Relaxed structures: TlInCdGeSe4

In TlInCdGeSe4, every Se atom was replaced by S or Te. Each began in the structure of TlInCdGeSe4, and the atoms and the lattice relaxed within its symmetry.

TlInCdGeSe4 (I222), relaxed in r2SCAN:
{"group": "I222", "cell": {"a": 6.745, "b": 8.044, "c": 8.132}, "sites": [["Cd", "2a", 0, 0, 0], ["Ge", "2b", 0, 0.5, 0.5], ["In", "2c", 0, 0, 0.5], ["Se", "8k", 0.216, 0.3341, 0.6638], ["Tl", "2d", 0, 0.5, 0]]}

TlInCdGeS4 (I222), unstable to distortion according to a learned potential, relaxed in PBEsol:
{"group": "I222", "cell": {"a": 6.445, "b": 7.631, "c": 7.692}, "sites": [["Cd", "2a", 0, 0, 0], ["Ge", "2b", 0, 0.5, 0.5], ["In", "2c", 0, 0, 0.5], ["S", "8k", 0.214, 0.3356, 0.6623], ["Tl", "2d", 0, 0.5, 0]]}

TlInCdGeTe4 (I222), relaxed in PBEsol:
{"group": "I222", "cell": {"a": 6.98, "b": 8.176, "c": 8.304}, "sites": [["Cd", "2a", 0, 0, 0], ["Ge", "2b", 0, 0.5, 0.5], ["In", "2c", 0, 0, 0.5], ["Te", "8k", 0.2284, 0.3186, 0.6807], ["Tl", "2d", 0, 0.5, 0]]}

TlInCdGeTe4 (I222), held on the lattice of TlInCdGeSe4, relaxed in r2SCAN:
{"group": "I222", "cell": {"a": 6.745, "b": 8.044, "c": 8.132}, "sites": [["Cd", "2a", 0, 0, 0], ["Ge", "2b", 0, 0.5, 0.5], ["In", "2c", 0, 0, 0.5], ["Te", "8k", 0.2289, 0.3152, 0.684], ["Tl", "2d", 0, 0.5, 0]]}

TlInCdGeTe4 (I222), held on the lattice of TlInCdGeSe4, relaxed in PBEsol:
{"group": "I222", "cell": {"a": 6.641, "b": 7.868, "c": 7.935}, "sites": [["Cd", "2a", 0, 0, 0], ["Ge", "2b", 0, 0.5, 0.5], ["In", "2c", 0, 0, 0.5], ["Te", "8k", 0.2337, 0.3079, 0.6912], ["Tl", "2d", 0, 0.5, 0]]}
